Relaxed structures from a DFT study of interstitial He at the 1/2⟨111⟩ screw dislocation in W (Im-3m)

They can include metastable forms and reference structures, such as a clean host or a free molecule. Learned potentials proposed many of the starting structures, and made any amorphous part.

The defect in the dipole's cell (HeW693), relaxed in PBEsol with the first 501 atoms held:
694
Lattice="27.0911 -24.573 1.3645 27.0911 24.573 -1.3645 0 0 8.1959" pbc="T T T"
W 27.739 21.22 -1.048
W 14.846 12.286 -0.56
W 38.057 12.286 -0.622
W 18.725 10.058 -0.394
W 34.188 10.056 -0.444
W 18.725 14.513 -0.394
W 34.188 14.516 -0.444
W 18.73 5.598 -0.292
W 22.596 7.825 -0.271
W 30.321 7.82 -0.297
W 26.46 10.053 -0.285
W 22.595 12.285 -0.315
W 30.324 12.285 -0.341
W 26.46 14.517 -0.285
W 22.596 16.746 -0.27
W 30.321 16.75 -0.297
W 26.457 5.587 -0.202
W 26.457 18.983 -0.201
W 30.312 21.222 -0.164
W 18.73 1.13 -0.056
W 9.648 3.382 -0.082
W 22.593 3.359 -0.137
W 26.447 1.117 -0.048
W 26.448 23.455 -0.047
W 9.663 7.834 0.073
W 18.719 -3.354 0.215
W 14.889 -1.138 0.218
W 13.558 5.616 0.33
W 13.552 10.061 0.293
W 4.501 -1.111 0.377
W 50.966 -1.122 0.412
W 36.767 14.515 0.355
W 14.84 -5.6 0.491
W 8.349 1.134 0.536
W 17.436 7.83 0.506
W 17.432 12.285 0.46
W 32.9 12.285 0.502
W 32.897 16.749 0.546
W 4.494 3.365 0.618
W 21.306 10.056 0.584
W 29.036 10.053 0.603
W 25.172 12.285 0.616
W 21.306 14.514 0.584
W 29.035 14.518 0.603
W 13.577 1.143 0.677
W 17.444 3.369 0.681
W 21.307 5.595 0.679
W 29.031 5.586 0.688
W 25.172 7.822 0.658
W 25.172 16.748 0.659
W 29.031 18.985 0.689
W 10.966 -7.831 0.756
W 10.956 -3.378 0.835
W 25.167 3.355 0.781
W 25.166 21.217 0.783
W 21.302 1.125 0.865
W 8.365 5.604 0.854
W 7.092 -5.594 1.009
W 29.011 -3.359 1.044
W 17.446 -1.116 1.026
W 25.157 -1.118 0.955
W 25.147 -18.984 1.107
W 25.147 -5.588 1.108
W 21.292 -3.351 1.072
W 12.257 3.415 1.137
W 12.257 7.837 1.137
W 32.874 -18.973 1.198
W 21.283 -16.751 1.203
W 29.008 -16.746 1.177
W 25.144 -14.517 1.191
W 21.28 -12.286 1.248
W 29.009 -12.286 1.222
W 25.144 -10.054 1.192
W 21.283 -7.821 1.204
W 29.009 -7.825 1.177
W 7.067 -1.116 1.246
W 32.879 -14.514 1.3
W 32.879 -10.059 1.301
W 17.422 -5.593 1.263
W 16.141 10.059 1.327
W 35.477 12.286 1.317
W 16.141 14.512 1.328
W 17.416 -10.056 1.35
W 13.556 -3.378 1.437
W 3.211 1.126 1.408
W 16.149 5.603 1.419
W 35.476 16.746 1.351
W 13.547 -12.287 1.528
W 36.758 -12.287 1.467
W 13.547 -7.831 1.515
W 20.017 7.828 1.501
W 23.884 10.054 1.53
W 31.611 10.053 1.461
W 20.015 12.285 1.454
W 27.748 12.285 1.518
W 23.884 14.516 1.531
W 31.611 14.518 1.461
W 20.017 16.743 1.502
W 10.935 1.141 1.594
W 7.069 3.37 1.591
W 23.882 5.591 1.617
W 27.747 7.82 1.56
W 27.747 16.75 1.561
W 23.882 18.98 1.618
W 31.605 18.983 1.552
W 16.163 1.133 1.737
W 20.019 3.365 1.655
W 27.739 3.351 1.683
W 27.739 21.22 1.684
W 9.673 -5.6 1.781
W 23.876 1.121 1.778
W 27.728 -23.452 1.859
W 20.012 -1.111 1.896
W 27.729 -1.121 1.861
W 10.956 5.617 1.943
W 23.865 -21.221 1.955
W 27.721 -18.98 2.021
W 27.722 -5.591 2.021
W 23.865 -3.352 1.955
W 23.857 -16.751 2.078
W 31.587 -16.744 2.137
W 27.72 -14.516 2.108
W 23.856 -12.286 2.12
W 27.72 -10.055 2.108
W 23.857 -7.821 2.079
W 31.587 -7.828 2.138
W 19.999 -5.588 2.088
W 5.793 -3.355 2.058
W 16.145 -3.365 2.138
W 9.624 -1.138 2.056
W 38.057 12.286 2.11
W 19.993 -14.518 2.177
W 31.589 -12.286 2.185
W 19.993 -10.054 2.177
W 1.929 -1.114 2.218
W 14.85 7.834 2.201
W 14.846 12.286 2.172
W 35.463 -14.513 2.311
W 16.127 -12.286 2.321
W 35.463 -10.06 2.311
W 16.128 -7.826 2.288
W 5.783 1.13 2.329
W 52.247 1.117 2.321
W 18.725 10.058 2.338
W 34.188 10.056 2.288
W 18.725 14.513 2.338
W 34.188 14.516 2.288
W 14.865 3.382 2.354
W 18.73 5.598 2.44
W 30.321 7.82 2.435
W 26.46 10.053 2.447
W 22.595 12.285 2.417
W 30.324 12.285 2.391
W 26.46 14.517 2.447
W 30.321 16.75 2.435
W 39.348 -12.287 2.501
W 12.256 -10.059 2.502
W 12.257 -5.603 2.502
W 12.258 -1.144 2.499
W 26.457 5.587 2.53
W 22.596 7.825 2.461
W 22.596 16.746 2.462
W 26.457 18.983 2.531
W 9.648 3.382 2.65
W 22.593 3.359 2.595
W 30.312 21.222 2.568
W 18.73 1.13 2.676
W 26.447 1.117 2.684
W 26.448 23.455 2.685
W 22.584 -1.114 2.787
W 9.663 7.834 2.805
W 26.437 -21.217 2.856
W 8.368 -3.366 2.867
W 18.719 -3.354 2.947
W 26.438 -3.355 2.857
W 22.573 -18.986 2.95
W 30.297 -18.976 2.959
W 26.432 -16.749 2.979
W 22.568 -14.518 3.035
W 26.432 -12.285 3.023
W 22.568 -10.053 3.035
W 26.432 -7.823 2.98
W 22.573 -5.587 2.95
W 30.297 -5.596 2.959
W 14.889 -1.138 2.95
W 13.552 10.061 3.025
W 34.168 -16.743 3.132
W 30.298 -14.515 3.054
W 18.704 -12.286 3.137
W 30.298 -10.057 3.055
W 18.707 -7.823 3.093
W 4.501 -1.111 3.109
W 50.966 -1.122 3.144
W 13.558 5.616 3.062
W 36.767 14.515 3.087
W 34.172 -12.286 3.178
W 14.84 -5.6 3.223
W 17.436 7.83 3.238
W 17.432 12.285 3.192
W 32.9 12.285 3.234
W 38.052 -14.512 3.345
W 14.837 -10.058 3.283
W 8.349 1.134 3.268
W 21.306 10.056 3.316
W 29.036 10.053 3.335
W 25.172 12.285 3.348
W 21.306 14.514 3.316
W 29.035 14.518 3.335
W 32.897 16.749 3.278
W 13.577 1.143 3.409
W 4.494 3.365 3.35
W 17.444 3.369 3.413
W 21.307 5.595 3.411
W 29.031 5.586 3.42
W 25.172 7.822 3.39
W 25.172 16.748 3.391
W 29.031 18.985 3.421
W 10.966 -7.831 3.488
W 25.167 3.355 3.513
W 25.166 21.217 3.515
W 10.956 -3.378 3.567
W 21.302 1.125 3.597
W 8.365 5.604 3.586
W 7.092 -5.594 3.741
W 25.157 -1.118 3.687
W 29.011 -21.213 3.774
W 25.147 -18.984 3.839
W 25.147 -5.588 3.84
W 21.292 -3.351 3.804
W 29.011 -3.359 3.776
W 17.446 -1.116 3.758
W 32.874 -18.973 3.93
W 21.283 -16.751 3.935
W 29.008 -16.746 3.909
W 25.144 -14.517 3.923
W 25.144 -10.054 3.924
W 21.283 -7.821 3.936
W 29.009 -7.825 3.909
W 12.257 3.415 3.869
W 12.257 7.837 3.869
W 32.879 -14.514 4.032
W 21.28 -12.286 3.98
W 29.009 -12.286 3.954
W 32.879 -10.059 4.033
W 17.422 -5.593 3.995
W 7.067 -1.116 3.978
W 35.477 12.286 4.049
W 17.416 -10.056 4.082
W 3.211 1.126 4.14
W 16.141 10.059 4.059
W 16.141 14.512 4.06
W 35.476 16.746 4.083
W 36.758 -12.287 4.199
W 13.547 -7.831 4.247
W 13.556 -3.378 4.169
W 16.149 5.603 4.151
W 20.017 7.828 4.233
W 31.611 10.053 4.193
W 20.015 12.285 4.186
W 31.611 14.518 4.193
W 20.017 16.743 4.234
W 13.547 -12.287 4.26
W 10.935 1.141 4.326
W 7.069 3.37 4.323
W 23.882 5.591 4.349
W 27.747 7.82 4.292
W 23.884 10.054 4.262
W 27.748 12.285 4.25
W 23.884 14.516 4.263
W 27.747 16.75 4.293
W 31.605 18.983 4.283
W 20.019 3.365 4.387
W 27.739 3.351 4.415
W 23.882 18.98 4.35
W 27.739 21.22 4.416
W 9.673 -5.6 4.513
W 16.163 1.133 4.469
W 23.876 1.121 4.51
W 27.728 -23.452 4.591
W 20.012 -1.111 4.628
W 27.729 -1.121 4.593
W 23.865 -21.221 4.687
W 23.865 -3.352 4.687
W 10.956 5.617 4.675
W 27.721 -18.98 4.753
W 23.857 -16.751 4.81
W 27.72 -14.516 4.84
W 27.72 -10.055 4.84
W 23.857 -7.821 4.811
W 19.999 -5.588 4.82
W 27.722 -5.591 4.753
W 5.793 -3.355 4.79
W 9.624 -1.138 4.788
W 38.057 12.286 4.842
W 31.587 -16.744 4.869
W 19.993 -14.518 4.909
W 23.856 -12.286 4.852
W 31.589 -12.286 4.917
W 19.993 -10.054 4.909
W 31.587 -7.828 4.87
W 16.145 -3.365 4.87
W 14.85 7.834 4.933
W 14.846 12.286 4.904
W 35.463 -14.513 5.043
W 35.463 -10.06 5.043
W 16.128 -7.827 5.02
W 1.929 -1.114 4.95
W 34.188 10.056 5.02
W 34.188 14.516 5.02
W 16.127 -12.286 5.053
W 5.783 1.13 5.061
W 52.247 1.117 5.053
W 14.865 3.382 5.086
W 18.725 10.058 5.07
W 22.595 12.285 5.149
W 30.324 12.285 5.123
W 18.725 14.513 5.07
W 39.348 -12.287 5.233
W 12.256 -10.059 5.234
W 12.257 -5.603 5.234
W 12.258 -1.144 5.231
W 18.73 5.598 5.172
W 22.596 7.825 5.193
W 30.321 7.82 5.167
W 26.46 10.053 5.179
W 26.46 14.517 5.179
W 22.596 16.746 5.194
W 30.321 16.75 5.167
W 22.593 3.359 5.327
W 26.457 5.587 5.262
W 26.457 18.983 5.263
W 30.312 21.222 5.3
W 18.73 1.13 5.408
W 26.447 1.117 5.416
W 9.648 3.382 5.382
W 26.448 23.455 5.417
W 22.584 -1.114 5.519
W 9.663 7.834 5.537
W 26.437 -21.217 5.588
W 8.368 -3.366 5.599
W 26.438 -3.355 5.589
W 22.573 -18.986 5.682
W 30.297 -18.976 5.691
W 26.432 -16.749 5.711
W 26.432 -7.823 5.712
W 22.573 -5.587 5.682
W 30.297 -5.596 5.691
W 18.719 -3.354 5.679
W 14.889 -1.138 5.682
W 22.568 -14.518 5.767
W 30.298 -14.515 5.786
W 26.432 -12.285 5.755
W 22.568 -10.053 5.767
W 30.298 -10.057 5.786
W 18.707 -7.823 5.825
W 4.501 -1.111 5.841
W 13.558 5.616 5.794
W 13.552 10.061 5.757
W 36.767 14.515 5.819
W 34.168 -16.743 5.864
W 18.704 -12.286 5.869
W 34.172 -12.286 5.91
W 50.966 -1.122 5.876
W 17.432 12.285 5.924
W 14.837 -10.058 6.015
W 14.84 -5.6 5.955
W 8.349 1.134 6
W 17.436 7.83 5.97
W 21.306 10.056 6.048
W 32.9 12.285 5.966
W 21.306 14.514 6.048
W 32.897 16.749 6.01
W 38.052 -14.512 6.077
W 13.577 1.143 6.141
W 4.494 3.365 6.082
W 17.444 3.369 6.145
W 21.307 5.595 6.143
W 25.172 7.822 6.122
W 29.036 10.053 6.067
W 25.172 12.285 6.08
W 29.035 14.518 6.067
W 25.172 16.748 6.123
W 10.966 -7.831 6.22
W 25.167 3.355 6.245
W 29.031 5.586 6.152
W 29.031 18.985 6.153
W 25.166 21.217 6.247
W 10.956 -3.378 6.299
W 21.302 1.125 6.329
W 8.365 5.604 6.318
W 25.157 -1.118 6.419
W 29.011 -21.213 6.506
W 7.092 -5.594 6.473
W 21.292 -3.351 6.536
W 29.011 -3.359 6.508
W 17.446 -1.116 6.49
W 25.147 -18.984 6.571
W 29.008 -16.746 6.641
W 29.009 -7.825 6.641
W 25.147 -5.588 6.572
W 12.257 3.415 6.601
W 12.257 7.837 6.601
W 32.874 -18.973 6.662
W 21.283 -16.751 6.667
W 25.144 -14.517 6.655
W 21.28 -12.286 6.712
W 29.009 -12.286 6.686
W 25.144 -10.054 6.655
W 21.283 -7.821 6.668
W 17.422 -5.593 6.727
W 7.067 -1.116 6.71
W 32.879 -14.514 6.764
W 17.416 -10.056 6.814
W 32.879 -10.059 6.765
W 16.141 10.059 6.791
W 35.477 12.286 6.781
W 16.141 14.512 6.792
W 35.476 16.746 6.815
W 36.758 -12.287 6.931
W 13.556 -3.378 6.901
W 3.211 1.126 6.872
W 16.149 5.603 6.883
W 31.611 10.053 6.925
W 20.015 12.285 6.918
W 31.611 14.518 6.926
W 13.547 -12.287 6.992
W 13.547 -7.831 6.979
W 20.017 7.828 6.965
W 27.747 7.82 7.024
W 23.884 10.054 6.994
W 27.748 12.285 6.982
W 23.884 14.516 6.995
W 20.017 16.743 6.966
W 27.747 16.75 7.025
W 31.605 18.983 7.016
W 10.935 1.141 7.058
W 7.069 3.37 7.055
W 20.019 3.365 7.119
W 27.739 3.351 7.147
W 23.882 5.591 7.081
W 23.882 18.98 7.082
W 9.673 -5.6 7.245
W 16.163 1.133 7.201
W 23.876 1.121 7.242
W 27.728 -23.452 7.323
W 27.729 -1.121 7.325
W 23.865 -21.221 7.419
W 23.865 -3.352 7.419
W 20.012 -1.111 7.36
W 10.956 5.617 7.407
W 27.721 -18.98 7.485
W 23.857 -16.751 7.542
W 23.857 -7.821 7.543
W 27.722 -5.591 7.485
W 5.793 -3.355 7.522
W 9.624 -1.138 7.52
W 31.587 -16.744 7.601
W 19.993 -14.518 7.641
W 27.72 -14.516 7.572
W 23.856 -12.286 7.584
W 31.589 -12.286 7.649
W 19.993 -10.054 7.641
W 27.72 -10.055 7.572
W 31.587 -7.828 7.602
W 19.999 -5.588 7.552
W 16.145 -3.365 7.602
W 1.929 -1.114 7.682
W 14.85 7.834 7.665
W 35.463 -14.513 7.775
W 16.127 -12.286 7.785
W 35.463 -10.06 7.775
W 16.128 -7.827 7.752
W 5.783 1.13 7.793
W 52.247 1.117 7.785
W 14.865 3.382 7.819
W 39.348 -12.287 7.966
W 12.256 -10.059 7.966
W 12.257 -5.603 7.966
W 12.258 -1.144 7.963
W 26.437 -21.217 8.32
W 8.368 -3.366 8.331
W 26.438 -3.355 8.321
W 22.584 -1.114 8.251
W 22.573 -18.986 8.414
W 30.297 -18.976 8.423
W 26.432 -16.749 8.443
W 26.432 -7.823 8.444
W 22.573 -5.587 8.414
W 30.297 -5.596 8.423
W 22.568 -14.518 8.499
W 30.298 -14.515 8.518
W 26.432 -12.285 8.487
W 22.568 -10.053 8.499
W 30.298 -10.057 8.519
W 34.168 -16.743 8.596
W 18.704 -12.286 8.601
W 34.172 -12.286 8.642
W 18.707 -7.823 8.557
W 14.837 -10.058 8.748
W 38.052 -14.512 8.809
W 29.011 -21.213 9.238
W 30.309 3.35 -0.158
W 44.515 5.592 -0.114
W 40.651 3.354 0.049
W 40.639 7.834 0.146
W 34.156 -3.374 0.248
W 47.113 -3.368 0.278
W 43.253 -1.142 0.326
W 37.985 -1.259 0.399
W 36.76 5.602 0.429
W 36.767 10.058 0.357
W 47.107 1.109 0.517
W 38.052 -10.063 0.615
W 38.045 -5.62 0.583
W 32.896 7.823 0.55
W 32.874 3.354 0.707
W 43.24 3.359 0.747
W 47.091 5.588 0.717
W 21.309 18.975 0.675
W 41.941 -7.837 0.83
W 36.642 1.119 0.753
W 29.018 1.113 0.857
W 43.222 7.828 0.915
W 41.963 -3.393 0.973
W 32.867 -1.134 0.985
W 45.823 -5.602 1.064
W 39.344 5.605 1.136
W 39.348 10.061 1.137
W 32.872 -5.6 1.208
W 49.685 -3.362 1.225
W 17.417 -14.516 1.349
W 36.735 -3.387 1.312
W 45.822 -1.135 1.287
W 36.754 -7.839 1.442
W 49.677 1.113 1.416
W 39.176 1.265 1.361
W 35.474 7.83 1.355
W 41.943 1.129 1.526
W 35.439 3.37 1.527
W 45.813 3.353 1.566
W 31.603 5.589 1.557
W 40.643 -10.063 1.657
W 40.649 -5.618 1.69
W 31.586 1.108 1.759
W 41.933 5.601 1.837
W 44.527 -7.832 1.866
W 40.629 -1.15 1.903
W 41.929 10.059 1.917
W 31.583 -3.366 1.995
W 44.538 -3.373 2.024
W 35.412 -1.143 1.961
W 38.057 7.835 2.126
W 35.453 -5.613 2.236
W 48.396 -1.128 2.22
W 38.008 3.416 2.237
W 44.532 1.112 2.36
W 48.385 3.35 2.43
W 34.175 5.597 2.39
W 39.347 -7.839 2.502
W 39.351 -3.409 2.505
W 34.146 1.112 2.648
W 30.31 3.35 2.575
W 44.516 5.593 2.615
W 43.242 -5.61 2.772
W 30.3 -1.126 2.783
W 40.656 3.408 2.794
W 40.639 7.835 2.876
W 34.161 -3.374 2.982
W 47.112 -3.367 3.009
W 18.709 -16.748 3.088
W 34.168 -7.832 3.137
W 38.02 -1.173 3.087
W 43.246 -1.133 3.05
W 36.767 10.058 3.089
W 47.105 1.109 3.246
W 36.75 5.617 3.166
W 38.052 -10.063 3.347
W 38.045 -5.617 3.313
W 32.896 7.824 3.283
W 32.88 3.353 3.441
W 47.092 5.589 3.448
W 21.309 18.974 3.408
W 36.706 1.141 3.47
W 43.243 3.368 3.477
W 41.94 -7.838 3.561
W 29.018 1.113 3.59
W 43.222 7.83 3.646
W 41.955 -3.387 3.686
W 32.869 -1.134 3.722
W 45.825 -5.603 3.795
W 32.871 -5.601 3.941
W 39.347 1.163 3.87
W 39.348 5.619 3.869
W 39.348 10.061 3.869
W 36.74 -3.387 4.05
W 49.685 -3.361 3.957
W 45.827 -1.134 4.014
W 17.418 -14.514 4.08
W 49.676 1.113 4.148
W 35.475 7.829 4.091
W 36.755 -7.837 4.175
W 41.99 1.141 4.267
W 35.453 3.367 4.26
W 45.816 3.353 4.297
W 31.603 5.588 4.29
W 40.643 -10.063 4.389
W 40.65 -5.617 4.423
W 31.59 1.109 4.491
W 44.527 -7.833 4.599
W 40.677 -1.172 4.648
W 41.946 5.618 4.571
W 41.929 10.059 4.648
W 31.584 -3.366 4.726
W 35.45 -1.133 4.685
W 44.535 -3.374 4.754
W 38.04 3.409 4.942
W 38.057 7.835 4.861
W 35.454 -5.609 4.964
W 48.396 -1.128 4.952
W 44.55 1.112 5.09
W 34.179 5.592 5.123
W 39.348 -7.839 5.234
W 39.344 -3.409 5.23
W 48.385 3.35 5.162
W 30.311 3.35 5.307
W 44.521 5.598 5.348
W 34.163 1.112 5.378
W 43.243 -5.615 5.5
W 30.3 -1.127 5.515
W 40.688 3.415 5.5
W 40.639 7.835 5.612
W 34.157 -3.372 5.712
W 47.113 -3.368 5.74
W 18.709 -16.748 5.819
W 38.067 -1.15 5.832
W 43.284 -1.144 5.775
W 36.767 10.059 5.821
W 34.168 -7.832 5.87
W 36.763 5.6 5.9
W 38.047 -5.618 6.046
W 47.109 1.108 5.978
W 32.896 7.823 6.015
W 38.052 -10.063 6.079
W 21.308 18.975 6.139
W 36.754 1.129 6.211
W 32.883 3.352 6.172
W 43.257 3.371 6.21
W 47.093 5.59 6.181
W 41.941 -7.839 6.294
W 29.018 1.113 6.321
W 41.96 -3.387 6.424
W 32.874 -1.134 6.449
W 39.519 1.265 6.378
W 43.222 7.83 6.381
W 45.824 -5.602 6.527
W 39.352 5.605 6.603
W 39.348 10.061 6.601
W 32.873 -5.6 6.671
W 49.685 -3.362 6.689
W 17.417 -14.516 6.812
W 36.733 -3.393 6.763
W 45.828 -1.135 6.751
W 35.475 7.827 6.822
W 36.755 -7.836 6.906
W 49.677 1.113 6.88
W 42.054 1.12 6.985
W 35.456 3.359 6.99
W 45.821 3.354 7.03
W 31.604 5.587 7.022
W 40.643 -10.063 7.121
W 40.65 -5.62 7.154
W 31.589 1.109 7.22
W 44.528 -7.834 7.331
W 40.711 -1.259 7.336
W 41.936 5.602 7.309
W 35.443 -1.141 7.41
W 41.929 10.058 7.381
W 31.583 -3.366 7.457
W 44.54 -3.375 7.489
W 38.057 7.833 7.592
W 35.454 -5.607 7.699
W 48.396 -1.129 7.685
W 38.047 3.354 7.687
W 44.557 1.112 7.832
W 48.386 3.35 7.896
W 34.181 5.591 7.852
W 39.348 -7.842 7.966
W 39.348 -3.431 7.966
He 39.352 0.402 7.968
W 34.138 1.112 8.102
W 43.241 -5.608 8.233
W 30.3 -1.127 8.247
W 18.709 -16.749 8.552
W 34.167 -7.833 8.601
